Relaxed structures from a DFT study of these cases:
- an inhibitor layer of aniline (bound by aniline → C6H6N* + H*) on bare C54-TiSi2(001)
- a full inhibitor layer of aniline (bound by aniline → C6H6N* + H*) on bare C54-TiSi2(001)

They can include metastable forms and reference structures, such as a clean host or a free molecule. Learned potentials proposed many of the starting structures, and made any amorphous part.

A slab (C36H42N6Si64Ti32), relaxed in r2SCAN+rVV10 with the first 48 atoms held:
180
Lattice="12.5473 0 0 -1.763 12.492 0 0 0 25" pbc="T T F"
Si 4.962 0.254 6
Ti 2.242 0.781 6
Si 12.07 1.307 6
Si 9.447 1.816 6
Ti 6.727 2.342 6
Si 4.008 2.869 6
Si 1.384 3.377 6
Ti 11.212 3.904 6
Si 8.493 4.43 6
Si 5.869 4.939 6
Ti 3.15 5.465 6
Si 0.43 5.992 6
Si 10.354 6.5 6
Ti 7.634 7.027 6
Si 4.915 7.553 6
Si 2.292 8.062 6
Ti -0.428 8.588 6
Si 9.4 9.115 6
Si 6.776 9.623 6
Ti 4.057 10.15 6
Si 1.338 10.676 6
Si -1.286 11.184 6
Ti 8.542 11.711 6
Si 5.822 12.238 6
Ti 0 0 8.127
Si 9.828 0.527 8.127
Si 7.204 1.035 8.127
Ti 4.485 1.562 8.127
Si 1.765 2.088 8.127
Si 11.689 2.596 8.127
Ti 8.97 3.123 8.127
Si 6.25 3.65 8.127
Si 3.627 4.158 8.127
Ti 0.907 4.684 8.127
Si 10.735 5.211 8.127
Si 8.112 5.719 8.127
Ti 5.392 6.246 8.127
Si 2.673 6.773 8.127
Si 0.049 7.281 8.127
Ti 9.877 7.808 8.127
Si 7.158 8.334 8.127
Si 4.534 8.842 8.127
Ti 1.815 9.369 8.127
Si -0.905 9.896 8.127
Si 9.019 10.404 8.127
Ti 6.299 10.931 8.127
Si 3.58 11.457 8.127
Si 0.956 11.965 8.127
Ti 10.753 1.569 10.246
Si 5.385 2.612 10.246
Ti 3.604 7.822 10.204
Si 3.571 0.488 10.283
Si 0.935 1.039 10.308
Si 8.059 2.058 10.264
Ti 2.681 3.139 10.337
Si -0.023 3.621 10.312
Si 9.883 4.173 10.276
Ti 7.173 4.684 10.309
Si 4.436 5.24 10.286
Si 1.852 5.757 10.276
Si 8.949 6.739 10.27
Si 6.313 7.304 10.283
Si 0.91 8.315 10.294
Si 10.816 8.825 10.254
Ti 8.109 9.374 10.314
Si 5.406 9.831 10.264
Si 2.74 10.415 10.287
Ti 0.031 10.921 10.253
Si 9.868 11.466 10.278
Si 7.225 11.976 10.28
Ti 4.534 12.462 10.319
Ti -0.857 6.223 10.351
Si 11.082 0.274 12.33
Si 5.78 1.465 12.303
Si 10.324 2.969 12.323
Si 7.717 3.248 12.322
Si 4.048 6.551 12.307
Si 11.14 7.663 12.338
Si 8.564 7.937 12.32
Si 3.181 9.173 12.325
Si 0.567 9.581 12.342
Si 5.116 10.983 12.337
Si 3.215 1.698 12.358
Ti 4.886 3.874 12.441
Si 6.546 5.935 12.43
Ti 10.336 10.126 12.414
Si -0.356 12.165 12.394
Si 2.294 4.557 12.465
Si -0.319 4.909 12.52
Si 7.753 10.71 12.456
Ti 8.474 0.744 12.59
Ti 0.457 2.276 12.636
Ti 9.32 5.43 12.578
Ti 1.428 7.076 12.64
Ti 5.842 8.514 12.633
Ti 2.33 11.684 12.596
H 11.857 0.913 13.538
H -1.197 11.372 13.535
H 6.045 4.901 13.625
H 3.353 4.071 13.659
H 8.761 10.24 13.689
H -0.597 5.187 13.982
N 0.785 2.727 14.52
N 8.986 5.425 14.51
N 2.646 11.651 14.511
N 8.561 0.594 14.558
H 0.276 3.613 14.605
N 1.469 7.12 14.597
N 5.931 8.57 14.608
H 9.371 0 14.737
H 8.384 6.226 14.706
H 3.456 12.254 14.675
H 4.706 6.203 14.843
H 2.463 7.218 14.819
H 10.661 3.383 14.912
H 11.356 7.216 14.909
H 6.311 9.485 14.851
H 6.514 2.257 14.996
H 2.304 0.625 15.216
H 0.311 10.546 15.166
C 9.142 4.7 15.679
C 2.346 11.002 15.698
C 7.912 0.806 15.758
C 1.36 2.486 15.754
C 10.07 3.655 15.778
C 5.069 6.612 15.778
C 0.77 7 15.783
C -0.632 7.055 15.824
C 5.718 7.858 15.774
C 6.821 1.685 15.864
C 1.065 10.487 15.944
C 2.142 1.349 16.006
H 4.309 11.293 16.525
H 0.556 4.294 16.613
H 7.651 5.828 16.749
C 3.311 10.914 16.713
C 1.169 3.417 16.793
C 8.383 5.029 16.816
C 8.327 0.13 16.921
H 4.366 4.949 16.921
H 7.424 11.961 16.863
H 10.979 2.182 17.03
C 10.245 2.979 16.974
C 4.879 5.905 16.956
C 1.457 6.834 16.999
H 2.541 6.829 16.993
C 11.236 6.926 17.025
H 10.155 6.972 17.031
C 6.15 8.368 17.015
H 6.641 9.337 17.041
C 6.165 1.855 17.073
H 5.322 2.535 17.127
C 0.745 9.975 17.189
C 2.709 1.157 17.256
H 3.309 0.275 17.439
H -0.254 9.597 17.37
C 1.745 3.218 18.035
C 8.564 4.348 18.006
C 2.986 10.385 17.952
C 7.667 0.31 18.126
C 9.501 3.323 18.098
C 6.575 1.167 18.211
C 5.314 6.421 18.173
C -0.62 6.727 18.217
C 0.77 6.692 18.191
C 5.949 7.66 18.189
C 1.695 9.935 18.206
C 2.52 2.087 18.276
H 3.746 10.336 18.723
H 1.579 3.95 18.817
H 7.961 4.617 18.867
H 9.64 2.788 19.029
H 6.247 12.268 19.005
H 6.051 1.301 19.149
H 5.158 5.868 19.091
H 1.331 6.565 19.111
H 11.386 6.61 19.148
H 6.291 8.082 19.127
H 2.968 1.924 19.249
H 1.433 9.534 19.177
